Relaxed structures: P4/mmm NbIr(100) on Pa-3 MgSe2(110)

11 cells of NbIr(100) on 2 of MgSe2(110), with [031] along [1-10]; the film is strained by +0.7% and −3.7% in the plane and +1.3% along its normal. The learned potential PET-MAD placed the film on the substrate, for up to three pairs of terminations. DFT then relaxed up to 6 Å on each side of the interface, with the rest of the substrate held and the rest of the film rigid, and the same atoms of each slab alone.

The interface (55 Ir, 32 Mg, 55 Nb and 64 Se atoms), relaxed in r2SCAN+rVV10:
206
Lattice="0 9.1091 0 -12.8822 0 0 0 0 46.08" pbc="T T F"
Se -7.424 2.262 7.108
Se -0.983 2.262 7.108
Se -7.16 5.902 8.046
Se -0.719 5.902 8.046
Se -12.087 7.771 8.111
Se -5.646 7.771 8.111
Mg -9.636 2.304 8.452
Mg -3.195 2.304 8.452
Mg -9.578 6.923 8.529
Mg -3.137 6.923 8.529
Se -12.311 2.331 8.933
Se -5.87 2.331 8.933
Se -8.915 0.098 9.519
Se -2.474 0.098 9.519
Mg -6.485 4.597 10.317
Mg -0.044 4.597 10.317
Mg -12.771 9.101 10.362
Mg -6.33 9.101 10.362
Se -10.416 5.49 10.485
Se -3.975 5.49 10.485
Se -8.966 3.616 10.559
Se -2.524 3.616 10.559
Se -10.329 9.108 11.458
Se -3.888 9.108 11.458
Se -7.114 6.844 11.724
Se -0.673 6.844 11.724
Se -7.127 1.307 12.716
Se -0.686 1.307 12.716
Mg -9.662 2.277 12.716
Mg -3.22 2.277 12.716
Se -12.196 3.248 12.716
Se -5.755 3.248 12.716
Mg -9.662 6.832 12.716
Mg -3.22 6.832 12.716
Se -12.196 6.832 13.687
Se -5.755 6.832 13.687
Se -8.976 4.554 14.023
Se -2.534 4.554 14.023
Mg -6.441 0 14.994
Mg 0 0 14.994
Se -10.348 0.97 14.994
Se -3.907 0.97 14.994
Mg -6.441 4.554 14.994
Mg 0 4.554 14.994
Se -8.976 8.139 14.994
Se -2.534 8.139 14.994
Se -10.348 4.554 15.964
Se -3.907 4.554 15.964
Se -7.127 2.277 16.301
Se -0.686 2.277 16.301
Mg -9.662 2.277 17.271
Mg -3.22 2.277 17.271
Se -7.127 5.862 17.271
Se -0.686 5.862 17.271
Mg -9.662 6.832 17.271
Mg -3.22 6.832 17.271
Se -12.196 7.802 17.271
Se -5.755 7.802 17.271
Se -12.196 2.277 18.241
Se -5.755 2.277 18.241
Se -8.976 0 18.578
Se -2.534 0 18.578
Se -8.937 3.558 19.5
Mg -12.861 4.628 19.504
Mg -6.446 4.606 19.492
Mg -0.009 9.087 19.537
Se -2.459 3.616 19.591
Se -10.315 5.492 19.62
Se -3.869 5.53 19.637
Mg -6.404 9.041 19.581
Se -3.831 0.07 20.572
Se -10.255 9.034 20.594
Se -6.905 6.795 20.846
Se -0.491 6.907 21.081
Se -12.023 3.206 21.631
Se -5.628 3.337 21.687
Mg -3 6.948 21.73
Se -0.666 1.394 21.802
Mg -9.452 2.211 21.797
Mg -9.276 6.67 21.775
Se -6.919 1.345 21.869
Mg -3.182 2.411 21.903
Mg -0.234 5.113 22.986
Mg -6.503 5.545 23.055
Mg -12.381 8.594 23.133
Se -8.852 4.309 23.199
Se -2.585 4.562 23.627
Se -4.629 7.279 23.768
Se -10.229 0.922 24.016
Mg -6.324 0.173 24.125
Se -8.187 7.545 24.143
Se -11.409 6.446 24.223
Se -3.874 1.655 24.469
Se -1.654 8.081 24.585
Se -12.731 2.928 25.117
Nb -8.046 3.701 25.547
Se -5.662 4.673 25.651
Nb -3.184 5.999 25.904
Nb -2.231 3.343 26.08
Nb -4.065 8.6 26.091
Nb -10.482 2.231 26.209
Nb -9.073 8.982 26.222
Nb -1.06 0.831 26.377
Nb -5.616 2.025 26.419
Nb -11.405 5.028 26.396
Nb -7.659 6.507 26.446
Nb -12.699 7.457 26.384
Ir -6.586 8.891 27.416
Ir -8.06 2.055 27.557
Ir -9.16 4.591 27.607
Ir -1.048 5.415 27.595
Ir -5.266 6.512 27.603
Ir -11.52 0.406 27.705
Ir -12.712 2.964 27.684
Ir -4.304 3.951 27.742
Ir -10.167 7.119 27.707
Ir -3.277 1.355 27.802
Ir -2.217 7.877 27.787
Nb -6.76 4.254 28.909
Nb -10.318 2.558 29.107
Nb -9.096 0.084 29.172
Nb -0.92 0.878 29.166
Nb -5.678 1.813 29.159
Nb -2.068 3.368 29.166
Nb -11.482 5.041 29.167
Nb -7.897 6.7 29.173
Nb -12.637 7.5 29.201
Nb -4.505 8.427 29.22
Nb -3.204 5.882 29.272
Ir -7.939 2.185 30.539
Ir -9.081 4.636 30.54
Ir -11.44 0.495 30.594
Ir -3.271 1.344 30.616
Ir -12.628 2.973 30.566
Ir -4.468 3.82 30.568
Ir -0.917 5.459 30.594
Ir -5.62 6.287 30.557
Ir -10.278 7.117 30.598
Ir -2.104 7.961 30.61
Ir -6.785 8.791 30.583
Nb -9.118 0.087 32.002
Nb -0.921 0.915 32.002
Nb -5.605 1.743 32.002
Nb -10.29 2.571 32.002
Nb -2.092 3.4 32.002
Nb -6.776 4.228 32.002
Nb -11.461 5.056 32.002
Nb -3.263 5.884 32.002
Nb -7.947 6.712 32.002
Nb -12.632 7.54 32.002
Nb -4.434 8.368 32.002
Ir -11.461 0.501 33.448
Ir -3.263 1.329 33.448
Ir -7.947 2.157 33.448
Ir -12.632 2.986 33.448
Ir -4.434 3.814 33.448
Ir -9.118 4.642 33.448
Ir -0.921 5.47 33.448
Ir -5.605 6.298 33.448
Ir -10.29 7.126 33.448
Ir -2.092 7.954 33.448
Ir -6.776 8.782 33.448
Nb -9.12 0.087 34.894
Nb -0.923 0.915 34.894
Nb -5.607 1.744 34.894
Nb -10.291 2.572 34.894
Nb -2.094 3.4 34.894
Nb -6.778 4.228 34.894
Nb -11.463 5.056 34.894
Nb -3.265 5.884 34.894
Nb -7.949 6.712 34.894
Nb -12.634 7.54 34.894
Nb -4.436 8.368 34.894
Ir -11.463 0.499 36.338
Ir -3.265 1.327 36.338
Ir -7.949 2.156 36.338
Ir -12.634 2.984 36.338
Ir -4.436 3.812 36.338
Ir -9.12 4.64 36.338
Ir -0.923 5.468 36.338
Ir -5.607 6.296 36.338
Ir -10.291 7.124 36.338
Ir -2.094 7.952 36.338
Ir -6.778 8.78 36.338
Nb -9.124 0.085 37.871
Nb -0.926 0.913 37.871
Nb -5.611 1.741 37.871
Nb -10.295 2.569 37.871
Nb -2.098 3.397 37.871
Nb -6.782 4.226 37.871
Nb -11.466 5.054 37.871
Nb -3.269 5.882 37.871
Nb -7.953 6.71 37.871
Nb -12.637 7.538 37.871
Nb -4.44 8.366 37.871
Ir -11.469 0.497 39.066
Ir -3.271 1.325 39.066
Ir -7.956 2.153 39.066
Ir -12.64 2.981 39.066
Ir -4.442 3.809 39.066
Ir -9.127 4.638 39.066
Ir -0.929 5.466 39.066
Ir -5.614 6.294 39.066
Ir -10.298 7.122 39.066
Ir -2.1 7.95 39.066
Ir -6.785 8.778 39.066

The strained slab of P4/mmm NbIr(100) alone (55 Ir and 55 Nb atoms), relaxed in r2SCAN+rVV10:
110
Lattice="0 9.1091 0 -12.8822 0 0 0 0 25.92" pbc="T T F"
Nb -8.663 0.113 6.706
Nb -0.465 0.941 6.706
Nb -5.15 1.769 6.706
Nb -9.834 2.597 6.706
Nb -1.637 3.425 6.706
Nb -6.321 4.253 6.706
Nb -11.005 5.081 6.706
Nb -2.808 5.909 6.706
Nb -7.492 6.737 6.706
Nb -12.177 7.566 6.706
Nb -3.979 8.394 6.706
Ir -11.006 0.527 7.95
Ir -2.808 1.355 7.95
Ir -7.492 2.183 7.95
Ir -12.177 3.011 7.95
Ir -3.979 3.839 7.95
Ir -8.663 4.668 7.95
Ir -0.466 5.495 7.95
Ir -5.15 6.324 7.95
Ir -9.834 7.152 7.95
Ir -1.637 7.98 7.95
Ir -6.321 8.808 7.95
Nb -8.663 0.113 9.443
Nb -0.465 0.941 9.443
Nb -5.15 1.769 9.443
Nb -9.834 2.597 9.443
Nb -1.637 3.425 9.443
Nb -6.321 4.254 9.443
Nb -11.005 5.082 9.443
Nb -2.808 5.91 9.443
Nb -7.492 6.738 9.443
Nb -12.177 7.566 9.443
Nb -3.979 8.394 9.443
Ir -11.005 0.527 10.861
Ir -2.808 1.355 10.861
Ir -7.492 2.183 10.861
Ir -12.177 3.012 10.861
Ir -3.979 3.84 10.861
Ir -8.663 4.668 10.861
Ir -0.465 5.496 10.861
Ir -5.15 6.324 10.861
Ir -9.834 7.152 10.861
Ir -1.637 7.98 10.861
Ir -6.321 8.808 10.861
Nb -8.663 0.114 12.267
Nb -0.466 0.942 12.267
Nb -5.15 1.77 12.267
Nb -9.834 2.598 12.267
Nb -1.637 3.426 12.267
Nb -6.321 4.254 12.267
Nb -11.005 5.082 12.267
Nb -2.808 5.91 12.267
Nb -7.492 6.738 12.267
Nb -12.177 7.566 12.267
Nb -3.979 8.394 12.267
Ir -11.005 0.527 13.713
Ir -2.808 1.356 13.713
Ir -7.492 2.184 13.713
Ir -12.177 3.012 13.713
Ir -3.979 3.84 13.713
Ir -8.663 4.668 13.713
Ir -0.466 5.496 13.713
Ir -5.15 6.324 13.713
Ir -9.834 7.152 13.713
Ir -1.637 7.98 13.713
Ir -6.321 8.809 13.713
Nb -8.665 0.114 15.158
Nb -0.467 0.942 15.158
Nb -5.152 1.77 15.158
Nb -9.836 2.598 15.158
Nb -1.639 3.426 15.158
Nb -6.323 4.254 15.158
Nb -11.007 5.082 15.158
Nb -2.81 5.91 15.158
Nb -7.494 6.738 15.158
Nb -12.179 7.567 15.158
Nb -3.981 8.395 15.158
Ir -11.007 0.526 16.603
Ir -2.809 1.354 16.603
Ir -7.494 2.182 16.603
Ir -12.178 3.01 16.603
Ir -3.981 3.838 16.603
Ir -8.665 4.666 16.603
Ir -0.467 5.494 16.603
Ir -5.152 6.322 16.603
Ir -9.836 7.15 16.603
Ir -1.638 7.979 16.603
Ir -6.323 8.807 16.603
Nb -8.669 0.111 18.136
Nb -0.471 0.939 18.136
Nb -5.156 1.767 18.136
Nb -9.84 2.596 18.136
Nb -1.642 3.424 18.136
Nb -6.327 4.252 18.136
Nb -11.011 5.08 18.136
Nb -2.813 5.908 18.136
Nb -7.498 6.736 18.136
Nb -12.182 7.564 18.136
Nb -3.985 8.392 18.136
Ir -11.014 0.523 19.331
Ir -2.816 1.351 19.331
Ir -7.501 2.179 19.331
Ir -12.185 3.008 19.331
Ir -3.987 3.836 19.331
Ir -8.672 4.664 19.331
Ir -0.474 5.492 19.331
Ir -5.158 6.32 19.331
Ir -9.843 7.148 19.331
Ir -1.645 7.976 19.331
Ir -6.33 8.804 19.331

The interface (55 Ir, 32 Mg, 55 Nb and 64 Se atoms), relaxed in r2SCAN+rVV10:
206
Lattice="0 9.1091 0 -12.8822 0 0 0 0 46.08" pbc="T T F"
Se -7.424 2.262 7.097
Se -0.983 2.262 7.097
Se -7.16 5.902 8.035
Se -0.719 5.902 8.035
Se -12.087 7.771 8.1
Se -5.646 7.771 8.1
Mg -9.636 2.304 8.441
Mg -3.195 2.304 8.441
Mg -9.578 6.923 8.518
Mg -3.137 6.923 8.518
Se -12.311 2.331 8.922
Se -5.87 2.331 8.922
Se -8.915 0.098 9.508
Se -2.474 0.098 9.508
Mg -6.485 4.597 10.306
Mg -0.044 4.597 10.306
Mg -12.771 9.101 10.351
Mg -6.33 9.101 10.351
Se -8.966 3.616 10.548
Se -2.524 3.616 10.548
Se -10.416 5.49 10.474
Se -3.975 5.49 10.474
Se -10.329 9.108 11.447
Se -3.888 9.108 11.447
Se -7.114 6.844 11.713
Se -0.673 6.844 11.713
Se -7.127 1.307 12.705
Se -0.686 1.307 12.705
Mg -9.662 2.277 12.705
Mg -3.22 2.277 12.705
Se -12.196 3.248 12.705
Se -5.755 3.248 12.705
Mg -9.662 6.832 12.705
Mg -3.22 6.832 12.705
Se -12.196 6.832 13.676
Se -5.755 6.832 13.676
Se -8.976 4.554 14.012
Se -2.534 4.554 14.012
Mg -6.441 0 14.983
Mg 0 0 14.983
Se -10.348 0.97 14.983
Se -3.907 0.97 14.983
Mg -6.441 4.554 14.983
Mg 0 4.554 14.983
Se -8.976 8.139 14.983
Se -2.534 8.139 14.983
Se -10.348 4.554 15.953
Se -3.907 4.554 15.953
Se -7.127 2.277 16.29
Se -0.686 2.277 16.29
Mg -9.662 2.277 17.26
Mg -3.22 2.277 17.26
Se -7.127 5.862 17.26
Se -0.686 5.862 17.26
Mg -9.662 6.832 17.26
Mg -3.22 6.832 17.26
Se -12.196 7.802 17.26
Se -5.755 7.802 17.26
Se -12.196 2.277 18.23
Se -5.755 2.277 18.23
Se -8.976 0 18.567
Se -2.534 0 18.567
Se -2.512 3.602 19.439
Se -3.945 5.492 19.432
Se -8.916 3.593 19.512
Mg -6.442 4.559 19.531
Mg -0.003 4.668 19.462
Mg -6.446 9.1 19.504
Mg -12.83 9.052 19.573
Se -10.265 5.546 19.714
Se -3.898 0.016 20.501
Se -10.248 9.018 20.611
Se -7.047 6.85 20.944
Se -0.531 6.866 20.863
Se -12.033 3.251 21.498
Mg -3.054 6.858 21.548
Mg -9.55 2.287 21.743
Mg -3.164 2.271 21.706
Se -7.082 1.297 21.796
Se -0.584 1.376 21.809
Se -5.716 3.251 21.804
Mg -9.443 6.654 22.095
Se -2.509 4.574 22.655
Se -5.486 6.888 22.765
Mg -0.122 5.447 22.941
Se -8.999 4.211 23.443
Mg -6.347 0.076 24.021
Mg -6.533 4.663 23.979
Se -11.309 7.163 24.023
Mg -0.061 0.37 24.138
Se -2.198 8.038 24.09
Se -4.145 1.519 24.171
Se -9.653 1.211 24.821
Se -12.117 3.764 24.765
Se -8.068 6.977 24.837
Se -3.092 4.834 25.08
Ir -3.082 0.298 26.043
Ir -8.935 3.586 25.975
Ir -10.142 6.215 26.141
Ir -4.198 2.833 26.224
Ir -11.326 8.621 26.162
Ir -7.69 1.185 26.302
Ir -12.61 1.975 26.298
Ir -5.24 5.409 26.294
Ir -2.04 6.907 26.256
Ir -0.935 4.414 26.375
Ir -6.402 7.872 26.41
Nb -11.251 4.145 27.315
Nb -7.78 5.682 27.312
Nb -10.186 1.588 27.448
Nb -6.596 3.323 27.372
Nb -12.529 6.495 27.439
Nb -8.891 8.184 27.415
Nb -5.368 0.865 27.527
Nb -0.71 8.913 27.501
Nb -1.957 2.278 27.556
Nb -4.16 7.487 27.642
Nb -3.154 4.874 27.844
Ir -8.955 3.621 28.901
Ir -10.075 6.133 28.932
Ir -7.749 1.178 29.028
Ir -12.421 1.988 29.045
Ir -11.252 8.61 28.975
Ir -3.041 0.349 29.055
Ir -4.302 2.809 29.087
Ir -0.683 4.473 29.086
Ir -5.534 5.29 29.071
Ir -1.877 6.96 29.102
Ir -6.6 7.792 29.086
Nb -11.24 4.063 30.405
Nb -7.816 5.711 30.421
Nb -8.931 8.2 30.45
Nb -5.438 0.721 30.495
Nb -10.091 1.569 30.465
Nb -1.89 2.421 30.494
Nb -6.624 3.219 30.459
Nb -12.413 6.55 30.465
Nb -4.261 7.367 30.524
Nb -0.703 9.052 30.489
Nb -3.077 4.89 30.575
Ir -3.076 0.333 31.921
Ir -7.76 1.161 31.921
Ir -12.445 1.989 31.921
Ir -4.247 2.817 31.921
Ir -8.931 3.645 31.921
Ir -0.734 4.473 31.921
Ir -5.418 5.301 31.921
Ir -10.102 6.129 31.921
Ir -1.905 6.957 31.921
Ir -6.589 7.785 31.921
Ir -11.274 8.614 31.921
Nb -5.418 0.747 33.367
Nb -10.102 1.575 33.367
Nb -1.905 2.403 33.367
Nb -6.589 3.231 33.367
Nb -11.274 4.059 33.367
Nb -3.076 4.887 33.367
Nb -7.76 5.715 33.367
Nb -12.445 6.543 33.367
Nb -4.247 7.372 33.367
Nb -8.931 8.2 33.367
Nb -0.734 9.028 33.367
Ir -3.077 0.331 34.804
Ir -7.761 1.159 34.804
Ir -12.446 1.987 34.804
Ir -4.248 2.815 34.804
Ir -8.932 3.643 34.804
Ir -0.735 4.471 34.804
Ir -5.419 5.299 34.804
Ir -10.103 6.128 34.804
Ir -1.906 6.956 34.804
Ir -6.59 7.784 34.804
Ir -11.274 8.612 34.804
Nb -5.419 0.745 36.249
Nb -10.103 1.573 36.249
Nb -1.905 2.401 36.249
Nb -6.59 3.229 36.249
Nb -11.274 4.057 36.249
Nb -3.076 4.885 36.249
Nb -7.761 5.713 36.249
Nb -12.445 6.542 36.249
Nb -4.248 7.37 36.249
Nb -8.932 8.198 36.249
Nb -0.734 9.026 36.249
Ir -3.078 0.329 37.776
Ir -7.762 1.157 37.776
Ir -12.446 1.985 37.776
Ir -4.249 2.814 37.776
Ir -8.933 3.642 37.776
Ir -0.735 4.47 37.776
Ir -5.42 5.298 37.776
Ir -10.104 6.126 37.776
Ir -1.906 6.954 37.776
Ir -6.591 7.782 37.776
Ir -11.275 8.61 37.776
Nb -5.417 0.744 39.043
Nb -10.102 1.572 39.043
Nb -1.904 2.401 39.043
Nb -6.588 3.229 39.043
Nb -11.273 4.057 39.043
Nb -3.075 4.885 39.043
Nb -7.76 5.713 39.043
Nb -12.444 6.541 39.043
Nb -4.246 7.369 39.043
Nb -8.931 8.197 39.043
Nb -0.733 9.025 39.043

The strained slab of P4/mmm NbIr(100) alone (55 Ir and 55 Nb atoms), relaxed in r2SCAN+rVV10:
110
Lattice="0 9.1091 0 -12.8822 0 0 0 0 25.92" pbc="T T F"
Ir -3.06 0.364 6.599
Ir -7.744 1.192 6.599
Ir -12.429 2.02 6.599
Ir -4.231 2.848 6.599
Ir -8.915 3.676 6.599
Ir -0.718 4.505 6.599
Ir -5.402 5.333 6.599
Ir -10.087 6.161 6.599
Ir -1.889 6.989 6.599
Ir -6.573 7.817 6.599
Ir -11.258 8.645 6.599
Nb -5.402 0.779 7.8
Nb -10.087 1.607 7.8
Nb -1.889 2.435 7.8
Nb -6.573 3.263 7.8
Nb -11.258 4.091 7.8
Nb -3.06 4.92 7.8
Nb -7.744 5.748 7.8
Nb -12.429 6.576 7.8
Nb -4.231 7.404 7.8
Nb -8.915 8.232 7.8
Nb -0.718 9.06 7.8
Ir -3.059 0.364 9.331
Ir -7.744 1.192 9.331
Ir -12.428 2.02 9.331
Ir -4.231 2.848 9.331
Ir -8.915 3.676 9.331
Ir -0.717 4.505 9.331
Ir -5.402 5.333 9.331
Ir -10.086 6.161 9.331
Ir -1.888 6.989 9.331
Ir -6.573 7.817 9.331
Ir -11.257 8.645 9.331
Nb -5.401 0.778 10.78
Nb -10.086 1.606 10.78
Nb -1.888 2.434 10.78
Nb -6.572 3.263 10.78
Nb -11.257 4.091 10.78
Nb -3.059 4.919 10.78
Nb -7.744 5.747 10.78
Nb -12.428 6.575 10.78
Nb -4.23 7.403 10.78
Nb -8.915 8.231 10.78
Nb -0.717 9.059 10.78
Ir -3.059 0.364 12.208
Ir -7.743 1.192 12.208
Ir -12.428 2.02 12.208
Ir -4.23 2.848 12.208
Ir -8.914 3.676 12.208
Ir -0.717 4.504 12.208
Ir -5.401 5.332 12.208
Ir -10.085 6.16 12.208
Ir -1.888 6.988 12.208
Ir -6.572 7.816 12.208
Ir -11.257 8.645 12.208
Nb -5.401 0.778 13.653
Nb -10.085 1.606 13.653
Nb -1.888 2.434 13.653
Nb -6.572 3.262 13.653
Nb -11.257 4.09 13.653
Nb -3.059 4.918 13.653
Nb -7.743 5.746 13.653
Nb -12.428 6.574 13.653
Nb -4.23 7.402 13.653
Nb -8.914 8.231 13.653
Nb -0.717 9.059 13.653
Ir -3.06 0.362 15.091
Ir -7.744 1.19 15.091
Ir -12.428 2.018 15.091
Ir -4.231 2.846 15.091
Ir -8.915 3.674 15.091
Ir -0.717 4.502 15.091
Ir -5.402 5.33 15.091
Ir -10.086 6.159 15.091
Ir -1.889 6.987 15.091
Ir -6.573 7.815 15.091
Ir -11.257 8.643 15.091
Nb -5.402 0.776 16.535
Nb -10.086 1.604 16.535
Nb -1.888 2.432 16.535
Nb -6.573 3.26 16.535
Nb -11.257 4.088 16.535
Nb -3.059 4.916 16.535
Nb -7.744 5.744 16.535
Nb -12.428 6.573 16.535
Nb -4.231 7.401 16.535
Nb -8.915 8.229 16.535
Nb -0.717 9.057 16.535
Ir -3.06 0.36 18.062
Ir -7.745 1.188 18.062
Ir -12.429 2.017 18.062
Ir -4.231 2.845 18.062
Ir -8.916 3.673 18.062
Ir -0.718 4.501 18.062
Ir -5.403 5.329 18.062
Ir -10.087 6.157 18.062
Ir -1.889 6.985 18.062
Ir -6.574 7.813 18.062
Ir -11.258 8.641 18.062
Nb -5.4 0.775 19.33
Nb -10.085 1.603 19.33
Nb -1.887 2.432 19.33
Nb -6.571 3.26 19.33
Nb -11.256 4.088 19.33
Nb -3.058 4.916 19.33
Nb -7.742 5.744 19.33
Nb -12.427 6.572 19.33
Nb -4.229 7.4 19.33
Nb -8.914 8.228 19.33
Nb -0.716 9.056 19.33
